Relaxed structures from a DFT study of the N vacancy at the threading screw (c-type) dislocation in GaN (P63mc)

They can include metastable forms and reference structures, such as a clean host or a free molecule. Learned potentials proposed many of the starting structures, and made any amorphous part.

The defect in the dipole's cell (Ga336N335, net moment 1 μB), relaxed in r2SCAN:
671
Lattice="17.5781 -19.2567 2.5678 20.6375 19.2567 -2.5087 0 0 10.3674" pbc="T T T"
N 15.402 13.255 -1.363
N 16.975 10.516 -1.327
N 23.31 10.569 -1.305
N 24.89 13.335 -1.286
N 20.138 10.551 -1.236
N 18.543 13.31 -1.162
N 21.715 13.328 -1.146
N 23.284 16.096 -0.974
Ga 13.754 8.677 -0.911
Ga 26.523 8.736 -0.899
N 20.107 16.085 -0.914
Ga 15.355 11.421 -0.781
Ga 15.351 5.937 -0.663
Ga 24.92 5.999 -0.706
Ga 16.947 8.688 -0.679
Ga 23.327 8.734 -0.677
Ga 24.922 11.482 -0.732
Ga 20.137 8.714 -0.6
Ga 18.534 11.455 -0.604
Ga 21.726 11.473 -0.59
Ga 18.55 5.954 -0.52
Ga 21.74 5.972 -0.534
Ga 16.93 14.198 -0.535
Ga 23.314 14.224 -0.497
Ga 20.119 14.212 -0.435
Ga 16.964 3.205 -0.342
Ga 20.158 3.216 -0.307
N 4.241 3.235 -0.238
Ga 18.51 16.953 -0.194
Ga 21.696 16.964 -0.199
Ga 12.201 0.459 0.015
Ga 15.393 0.463 -0.021
Ga 18.583 0.464 -0.021
N 7.491 3.223 0.064
N 32.82 3.254 0.057
N 9.262 0.385 0.234
Ga 2.624 2.286 0.251
Ga 5.822 2.283 0.363
Ga 34.448 2.277 0.448
N 28.254 -3.323 0.49
Ga 13.83 -2.283 0.474
N 9.052 5.939 0.504
N 31.235 5.991 0.485
Ga 26.611 -2.344 0.576
N 29.58 3.276 0.638
N 10.621 8.691 0.697
N 29.657 8.749 0.732
Ga 24.984 -5.046 0.758
N 8.946 -3.14 0.777
Ga 31.269 2.358 0.768
N 10.741 3.205 0.807
N 7.427 -5.918 0.92
Ga 12.245 -5.018 0.905
Ga 10.634 -2.24 0.936
Ga 9.049 2.381 0.874
Ga 7.392 5.025 0.877
Ga 32.879 5.051 0.879
N 28.058 6 0.911
N 12.224 5.934 0.971
N 13.795 8.686 1.044
Ga 10.651 -7.763 1.141
Ga 26.56 -7.821 1.077
Ga 29.892 -0.188 1.14
N 26.48 8.751 1.057
Ga 28.142 -5.098 1.196
N 31.439 -3.289 1.202
N 24.885 5.991 1.246
Ga 8.986 7.768 1.151
N 15.388 11.437 1.174
N 24.893 11.507 1.223
N 5.808 -3.159 1.322
N 26.457 3.258 1.266
Ga 29.707 5.075 1.316
N 15.376 5.912 1.294
N 16.965 8.683 1.275
N 23.304 8.737 1.277
Ga 9.061 -4.978 1.363
N 28.107 0.56 1.41
N 13.805 3.13 1.43
Ga 10.584 5.015 1.391
N 18.555 5.93 1.434
N 21.729 5.953 1.42
N 20.136 8.709 1.353
N 18.547 11.465 1.351
N 21.717 11.488 1.363
N 16.966 14.224 1.421
Ga 7.476 -7.763 1.496
Ga 29.742 -7.832 1.456
Ga 29.782 -2.432 1.542
Ga 12.165 7.775 1.539
Ga 28.112 7.831 1.536
N 20.126 14.239 1.519
N 23.299 14.257 1.458
N 34.517 -3.178 1.578
N 16.979 3.16 1.615
N 20.16 3.176 1.649
N 23.332 3.191 1.561
Ga 31.349 -5.117 1.715
N 7.161 -0.368 1.67
Ga 13.756 10.524 1.66
Ga 26.518 10.581 1.712
Ga 5.871 -5.026 1.788
N 4.16 -0.39 1.82
N 24.971 0.422 1.843
Ga 28.107 2.42 1.763
Ga 26.512 5.11 1.784
Ga 15.349 7.773 1.841
Ga 24.921 7.836 1.833
N 18.535 16.993 1.763
N 21.701 17.002 1.757
Ga 7.392 -2.25 1.893
N 1.021 -0.409 1.881
N 15.421 0.39 1.935
N 18.598 0.413 1.935
N 21.784 0.422 1.921
Ga 13.755 5.02 1.864
Ga 16.947 10.522 1.906
Ga 23.326 10.572 1.926
Ga 15.358 13.254 1.876
Ga 24.922 13.326 1.942
N 32.949 -0.383 1.956
N 36.08 -0.412 1.968
N 12.255 0.287 1.969
Ga 12.232 2.216 2.048
Ga 23.337 5.066 2.049
Ga 18.545 7.787 1.993
Ga 21.736 7.809 1.989
Ga 20.134 10.549 1.994
Ga 16.955 5.035 2.086
Ga 20.149 5.048 2.141
Ga 18.532 13.286 2.068
Ga 21.724 13.307 2.084
Ga 4.242 -2.278 2.2
N 20.217 -2.331 2.231
Ga 32.903 -2.308 2.22
N 2.615 2.35 2.207
Ga 24.944 2.326 2.201
N 15.387 -16.028 2.348
N 18.6 -16.026 2.275
N 17.024 -2.339 2.262
N 23.421 -2.329 2.291
Ga 8.805 0.343 2.313
Ga 15.387 2.283 2.305
N 5.802 2.378 2.312
Ga 20.116 16.041 2.315
Ga 23.312 16.06 2.254
N 13.841 -2.362 2.426
Ga 18.572 2.295 2.373
Ga 21.759 2.306 2.351
N 34.445 2.343 2.411
N 16.999 -13.289 2.52
N 20.209 -13.289 2.521
N 18.619 -5.073 2.47
N 21.819 -5.07 2.51
N 26.658 -2.333 2.528
N 18.609 -10.55 2.61
N 17.014 -7.812 2.626
N 20.216 -7.811 2.608
N 15.423 -5.079 2.576
Ga 26.57 -0.42 2.588
Ga 2.598 0.46 2.61
Ga 5.714 0.473 2.594
N 13.796 -13.276 2.673
N 23.423 -13.297 2.696
N 21.816 -10.552 2.684
N 15.406 -10.547 2.691
N 23.418 -7.808 2.745
N 25.021 -5.057 2.712
Ga 13.851 -0.46 2.744
Ga 17.014 -0.456 2.681
Ga 20.193 -0.45 2.667
Ga 23.379 -0.438 2.663
Ga 37.662 0.452 2.705
N 31.259 2.471 2.73
Ga 17.005 -16.975 2.837
N 13.815 -7.81 2.795
Ga 34.524 0.438 2.767
N 8.964 2.269 2.831
N 7.421 5.054 2.83
N 32.859 5.104 2.835
N 25.018 -10.56 2.916
N 12.204 -10.525 2.915
N 12.234 -5.086 2.857
N 10.68 -2.42 2.896
Ga 31.525 0.583 2.881
N 26.608 -7.804 3.034
Ga 18.623 -3.203 2.957
Ga 21.812 -3.195 2.979
Ga 4.199 3.209 2.989
Ga 18.604 -14.223 3.077
N 10.61 -7.761 3.098
Ga 15.449 -3.209 3.056
Ga 25.015 -3.167 3.132
Ga 10.72 -0.534 3.104
N 9.032 7.757 3.108
Ga 15.416 -14.222 3.151
Ga 21.79 -14.225 3.157
Ga 17.016 -11.47 3.246
Ga 20.201 -11.469 3.244
Ga 17.032 -5.96 3.195
Ga 20.214 -5.955 3.166
N 28.22 -5.052 3.154
Ga 15.433 -8.715 3.342
Ga 18.616 -8.713 3.254
Ga 21.8 -8.711 3.316
Ga 23.4 -5.947 3.289
N 9.008 -4.984 3.324
Ga 7.376 3.175 3.277
Ga 32.907 3.242 3.31
N 29.643 5.056 3.277
Ga 13.831 -11.457 3.398
Ga 23.385 -11.474 3.404
N 29.788 -7.812 3.414
Ga 13.856 -5.968 3.38
Ga 12.304 -3.236 3.36
N 10.629 4.964 3.352
Ga 24.979 -8.718 3.534
N 7.431 -7.743 3.453
N 12.206 7.742 3.496
N 28.069 7.814 3.492
Ga 12.241 -8.693 3.572
Ga 26.569 -5.951 3.601
N 29.942 -2.338 3.56
N 13.791 10.518 3.614
Ga 10.653 -11.444 3.686
Ga 10.655 -5.924 3.725
N 31.407 -5.082 3.672
N 5.839 -4.974 3.747
Ga 28.242 -3.207 3.708
N 27.969 2.344 3.699
N 26.458 5.08 3.738
Ga 8.98 5.917 3.728
Ga 31.296 5.967 3.714
N 26.484 10.578 3.668
N 13.8 4.979 3.821
N 15.38 7.756 3.796
N 24.891 7.822 3.787
N 15.369 13.297 3.827
Ga 9.063 -8.679 3.9
Ga 28.152 -8.726 3.873
N 7.424 -2.169 3.852
Ga 29.689 3.22 3.878
N 18.554 7.777 3.947
N 21.724 7.799 3.943
Ga 10.573 8.688 3.925
N 16.962 10.533 3.859
N 20.132 10.557 3.948
N 23.305 10.574 3.88
N 24.887 13.338 3.898
Ga 9.077 -3.159 3.982
N 12.244 2.173 3.993
Ga 10.566 3.131 3.999
N 16.972 5.007 4.041
N 23.308 5.044 4.003
Ga 29.703 8.735 3.961
N 18.53 13.319 4.024
N 21.708 13.332 4.039
Ga 29.749 -5.981 4.056
Ga 7.474 -5.92 4.147
N 20.144 5.025 4.094
Ga 28.114 5.988 4.14
N 32.979 -2.261 4.177
N 4.245 -2.231 4.156
N 24.882 2.289 4.156
Ga 12.157 5.923 4.198
N 23.277 16.099 4.211
N 15.389 2.243 4.259
N 18.566 2.261 4.327
N 21.735 2.272 4.306
Ga 13.751 8.689 4.272
Ga 26.52 8.741 4.286
N 20.093 16.091 4.272
Ga 31.368 -3.293 4.445
Ga 15.34 11.448 4.404
Ga 5.889 -3.171 4.547
N 5.842 0.533 4.527
Ga 26.494 3.289 4.504
Ga 15.348 5.942 4.521
Ga 24.915 6.007 4.48
Ga 16.941 8.699 4.504
Ga 23.323 8.739 4.508
Ga 24.919 11.485 4.452
Ga 29.893 -0.622 4.557
N 16.985 -0.493 4.636
N 20.168 -0.486 4.622
N 23.327 -0.483 4.617
N 26.425 -0.462 4.552
N 2.637 0.5 4.563
Ga 20.132 8.719 4.584
Ga 18.527 11.463 4.582
Ga 21.722 11.477 4.594
N 13.78 -0.509 4.7
N 34.512 0.478 4.726
N 37.67 0.49 4.661
Ga 27.99 0.596 4.688
Ga 13.748 3.193 4.653
Ga 18.545 5.96 4.663
Ga 21.734 5.979 4.65
Ga 16.916 14.213 4.652
Ga 23.31 14.227 4.688
N 17.004 -16.918 4.794
Ga 34.509 -3.234 4.801
N 31.455 0.49 4.775
Ga 16.96 3.208 4.842
Ga 23.332 3.243 4.789
Ga 20.111 14.218 4.751
N 18.605 -3.229 4.912
N 21.81 -3.228 4.935
Ga 7.502 -0.403 4.908
N 4.244 3.236 4.946
Ga 20.152 3.221 4.877
N 18.602 -14.176 5.031
N 15.397 -3.231 5.013
Ga 18.487 16.958 4.997
Ga 21.685 16.966 4.987
N 15.405 -14.177 5.107
N 21.799 -14.17 5.11
N 17.009 -5.966 5.149
N 20.216 -5.967 5.12
N 25.019 -3.228 5.088
Ga 1.053 -0.463 5.114
Ga 4.252 -0.449 5.055
N 10.464 -0.406 5.087
Ga 21.752 0.478 5.15
Ga 24.904 0.509 5.077
N 17.006 -11.441 5.2
N 20.208 -11.441 5.198
N 18.611 -8.705 5.207
N 23.423 -5.971 5.246
Ga 32.953 -0.529 5.237
Ga 36.098 -0.482 5.213
Ga 12.2 0.46 5.199
Ga 15.391 0.464 5.163
Ga 18.578 0.466 5.163
N 7.492 3.222 5.248
N 15.407 -8.699 5.297
N 21.816 -8.71 5.27
N 13.798 -5.957 5.337
N 12.168 -3.201 5.324
N 32.825 3.218 5.262
N 23.41 -11.456 5.358
N 13.808 -11.43 5.353
N 9.261 0.385 5.419
Ga 2.629 2.286 5.436
Ga 18.601 -16.05 5.503
N 12.2 -8.69 5.529
N 25.017 -8.728 5.489
Ga 17.014 -2.285 5.491
Ga 20.203 -2.282 5.458
Ga 23.39 -2.271 5.513
Ga 5.824 2.283 5.547
Ga 15.423 -16.053 5.573
N 10.61 -11.444 5.643
N 26.621 -5.972 5.555
Ga 34.471 2.262 5.632
N 10.59 -5.925 5.685
Ga 18.616 -5.036 5.699
Ga 21.803 -5.034 5.738
N 28.261 -3.201 5.652
Ga 13.829 -2.282 5.658
Ga 26.574 -2.285 5.728
N 9.052 5.938 5.687
N 31.239 5.97 5.67
Ga 17.014 -13.299 5.75
Ga 20.194 -13.298 5.75
Ga 18.609 -10.544 5.84
N 28.199 -8.741 5.829
Ga 20.208 -7.79 5.838
Ga 15.43 -5.036 5.807
N 29.637 3.178 5.83
Ga 13.843 -13.282 5.908
Ga 23.376 -13.308 5.923
Ga 15.428 -10.538 5.922
Ga 21.794 -10.547 5.913
N 9.019 -8.685 5.856
Ga 17.022 -7.788 5.857
Ga 24.982 -5.029 5.942
N 10.621 8.69 5.88
N 29.659 8.738 5.917
Ga 13.836 -7.784 6.025
Ga 23.393 -7.793 5.973
N 29.788 -5.971 6.008
N 8.945 -3.139 5.961
Ga 31.305 2.182 5.954
N 10.741 3.204 5.991
Ga 24.979 -10.563 6.143
Ga 12.242 -10.531 6.144
N 7.426 -5.915 6.104
Ga 12.245 -5.017 6.089
Ga 10.633 -2.24 6.12
Ga 9.05 2.38 6.058
Ga 7.392 5.024 6.061
Ga 32.876 5.019 6.067
N 28.078 5.965 6.095
N 12.225 5.934 6.154
N 13.795 8.688 6.227
N 26.488 8.736 6.242
Ga 10.651 -7.76 6.325
Ga 26.568 -7.796 6.259
Ga 8.986 7.767 6.334
Ga 28.145 -5.014 6.374
N 31.358 -3.175 6.385
N 24.907 5.962 6.435
N 15.383 11.449 6.356
N 24.895 11.502 6.408
Ga 9.06 -4.977 6.547
N 5.805 -3.158 6.507
N 26.513 3.178 6.464
Ga 29.722 5.014 6.486
N 15.377 5.913 6.478
N 16.964 8.687 6.458
N 20.137 8.71 6.538
N 23.312 8.728 6.462
N 18.544 11.473 6.535
N 21.718 11.487 6.548
Ga 29.737 -7.802 6.641
N 13.806 3.13 6.614
Ga 10.585 5.015 6.574
N 18.557 5.931 6.618
N 21.736 5.948 6.606
N 16.953 14.246 6.606
N 23.297 14.257 6.642
Ga 7.475 -7.76 6.68
N 23.347 3.179 6.748
Ga 12.166 7.776 6.722
Ga 28.119 7.807 6.717
N 20.121 14.244 6.704
N 34.487 -3.161 6.763
Ga 29.701 -2.262 6.843
N 29.549 -0.283 6.814
N 28.208 0.326 6.775
N 16.981 3.16 6.799
N 20.165 3.175 6.834
Ga 13.756 10.527 6.841
Ga 31.313 -5.041 6.903
N 7.158 -0.367 6.854
Ga 28.158 2.27 6.908
Ga 26.521 10.572 6.895
N 18.511 17.001 6.95
N 21.692 17.003 6.941
Ga 5.869 -5.025 6.973
N 4.152 -0.389 7.005
N 24.989 0.398 7.042
Ga 13.756 5.02 7.047
Ga 26.538 5.06 6.955
Ga 15.35 7.775 7.024
Ga 24.931 7.817 7.014
Ga 7.39 -2.249 7.078
N 1 -0.407 7.069
N 15.421 0.39 7.119
N 18.599 0.413 7.119
N 21.786 0.418 7.107
Ga 16.943 10.529 7.087
Ga 23.328 10.566 7.109
Ga 15.344 13.273 7.051
Ga 24.921 13.324 7.125
N 32.757 -0.379 7.207
N 36.022 -0.408 7.17
N 12.255 0.286 7.154
Ga 12.233 2.216 7.232
Ga 23.346 5.056 7.233
Ga 18.545 7.788 7.177
Ga 21.738 7.806 7.173
Ga 20.132 10.551 7.178
Ga 16.956 5.035 7.27
Ga 20.152 5.047 7.325
Ga 18.522 13.298 7.251
Ga 21.72 13.309 7.267
Ga 4.237 -2.278 7.385
N 17.022 -2.34 7.446
N 20.213 -2.333 7.415
Ga 32.861 -2.297 7.427
N 2.61 2.349 7.391
Ga 24.959 2.298 7.386
Ga 23.306 16.061 7.437
N 15.399 -16.027 7.529
N 18.606 -16.024 7.459
N 23.412 -2.34 7.473
Ga 8.803 0.343 7.498
Ga 15.388 2.283 7.489
Ga 21.765 2.301 7.535
N 5.799 2.377 7.496
Ga 20.101 16.049 7.498
N 13.84 -2.362 7.61
Ga 18.574 2.295 7.557
N 34.426 2.33 7.586
N 17 -13.289 7.705
N 20.209 -13.289 7.705
N 18.616 -5.075 7.653
N 21.813 -5.074 7.693
N 26.625 -2.396 7.691
N 18.608 -10.551 7.794
N 17.012 -7.813 7.811
N 20.213 -7.813 7.792
N 15.421 -5.08 7.76
Ga 26.59 -0.496 7.769
Ga 23.385 -0.449 7.84
Ga 2.585 0.46 7.794
Ga 5.709 0.472 7.779
N 13.794 -13.286 7.863
N 23.423 -13.298 7.88
N 21.814 -10.555 7.867
N 15.404 -10.55 7.876
N 23.413 -7.815 7.928
N 25.005 -5.075 7.897
Ga 13.851 -0.461 7.928
Ga 17.014 -0.456 7.865
Ga 20.194 -0.451 7.851
Ga 34.396 0.431 7.943
Ga 37.623 0.45 7.892
N 31.199 2.27 7.933
Ga 17.015 -16.975 8.022
N 13.814 -7.812 7.979
N 12.233 -5.088 8.041
N 8.963 2.268 8.015
N 32.831 5.043 8.02
N 7.419 5.052 8.014
N 25.016 -10.564 8.098
N 12.202 -10.532 8.1
Ga 18.621 -3.204 8.141
N 10.679 -2.421 8.08
Ga 31.001 0.328 8.113
N 26.602 -7.816 8.214
Ga 15.448 -3.21 8.24
Ga 21.807 -3.199 8.162
Ga 4.195 3.207 8.173
Ga 15.418 -14.226 8.338
Ga 18.605 -14.223 8.262
Ga 21.79 -14.225 8.34
N 10.61 -7.765 8.282
Ga 20.21 -5.957 8.35
N 28.198 -5.073 8.328
Ga 25.003 -3.189 8.321
Ga 10.719 -0.534 8.288
N 9.03 7.751 8.292
Ga 17.015 -11.471 8.431
Ga 20.2 -11.47 8.428
Ga 18.614 -8.715 8.438
Ga 17.03 -5.961 8.379
N 29.643 5.029 8.446
Ga 15.431 -8.717 8.527
Ga 21.796 -8.715 8.5
Ga 23.39 -5.957 8.474
N 9.007 -4.986 8.508
Ga 12.304 -3.238 8.544
Ga 32.839 3.149 8.459
Ga 7.374 3.173 8.46
N 10.628 4.961 8.536
Ga 13.828 -11.466 8.584
Ga 23.383 -11.476 8.587
N 29.786 -7.81 8.596
N 7.431 -7.748 8.638
Ga 13.855 -5.97 8.564
Ga 24.975 -8.725 8.715
N 29.856 -2.308 8.73
N 12.207 7.736 8.68
N 28.073 7.803 8.673
Ga 12.239 -8.698 8.756
Ga 26.561 -5.966 8.777
N 13.799 10.501 8.797
Ga 10.652 -11.461 8.869
Ga 10.654 -5.927 8.909
N 31.392 -5.051 8.852
N 5.838 -4.976 8.931
Ga 28.246 -3.231 8.905
N 28.004 2.273 8.883
N 26.473 5.058 8.909
Ga 8.979 5.912 8.911
Ga 31.292 5.951 8.892
N 26.487 10.572 8.85
N 7.422 -2.17 9.036
Ga 29.702 3.202 9.046
N 13.801 4.976 9.005
N 15.384 7.749 8.98
N 24.897 7.812 8.968
Ga 9.063 -8.687 9.083
Ga 28.151 -8.727 9.055
N 18.56 7.77 9.13
N 21.729 7.792 9.126
Ga 10.572 8.677 9.108
Ga 29.704 8.729 9.143
Ga 29.745 -5.976 9.229
Ga 9.076 -3.161 9.165
N 12.245 2.172 9.178
Ga 10.566 3.129 9.183
N 16.975 5.003 9.224
N 23.318 5.031 9.187
Ga 7.474 -5.923 9.331
N 4.242 -2.232 9.341
N 24.904 2.259 9.344
N 20.15 5.019 9.278
Ga 28.121 5.98 9.323
N 32.929 -2.22 9.384
N 15.391 2.241 9.443
Ga 12.157 5.918 9.382
N 18.571 2.258 9.511
N 21.744 2.264 9.489
Ga 31.285 -3.225 9.605
Ga 5.887 -3.172 9.731
N 26.474 -0.552 9.73
N 2.626 0.499 9.747
N 5.838 0.532 9.711
Ga 26.493 3.296 9.688
N 16.988 -0.494 9.82
N 20.176 -0.488 9.806
N 23.344 -0.499 9.797
N 37.638 0.491 9.845
Ga 13.749 3.191 9.837
N 13.782 -0.509 9.884
N 34.424 0.502 9.896
Ga 27.816 0.703 9.929
N 16.992 -16.92 9.978
Ga 34.472 -3.207 9.99
Ga 23.342 3.229 9.974
N 18.607 -3.23 10.096
N 21.815 -3.232 10.12
Ga 7.5 -0.403 10.091
N 31.099 0.551 10.137
N 18.597 -14.179 10.216
N 15.398 -3.232 10.197
Ga 4.245 -0.449 10.237
N 15.396 -14.189 10.293
N 21.796 -14.173 10.294
N 17.008 -5.969 10.333
N 20.215 -5.97 10.304
N 25.031 -3.242 10.287
Ga 1.033 -0.46 10.293
N 10.464 -0.406 10.27
Ga 21.764 0.471 10.332
Ga 24.919 0.473 10.256
N 17.002 -11.447 10.384
N 20.205 -11.444 10.381
N 18.609 -8.707 10.391
N 23.42 -5.978 10.431
Ga 36.038 -0.466 10.377
Ga 32.8 -0.44 10.364
N 13.798 -11.452 10.539
N 23.406 -11.461 10.541
N 15.403 -8.707 10.481
N 21.813 -8.713 10.454
N 13.798 -5.96 10.52
N 12.169 -3.202 10.508
Ga 20.206 -2.285 10.642
Ga 18.591 -16.054 10.686
N 12.199 -8.697 10.712
N 25.009 -8.742 10.672
N 26.608 -6.012 10.737
Ga 17.015 -2.286 10.674
Ga 23.399 -2.284 10.701
Ga 15.4 -16.068 10.757
N 10.609 -11.458 10.825
Ga 17.005 -13.306 10.933
Ga 20.19 -13.3 10.934
N 10.591 -5.928 10.869
Ga 18.615 -5.038 10.883
Ga 21.803 -5.038 10.923
Ga 18.605 -10.547 11.024
N 28.197 -8.756 11.013
N 9.02 -8.69 11.039
Ga 17.019 -7.793 11.041
Ga 20.205 -7.792 11.022
Ga 15.43 -5.037 10.991
Ga 13.82 -13.314 11.084
Ga 23.373 -13.311 11.106
Ga 21.791 -10.55 11.097
Ga 15.42 -10.55 11.104
Ga 13.834 -7.787 11.209
Ga 23.39 -7.799 11.157
N 29.802 -6.011 11.19
Ga 24.975 -10.572 11.327
Ga 12.239 -10.539 11.327
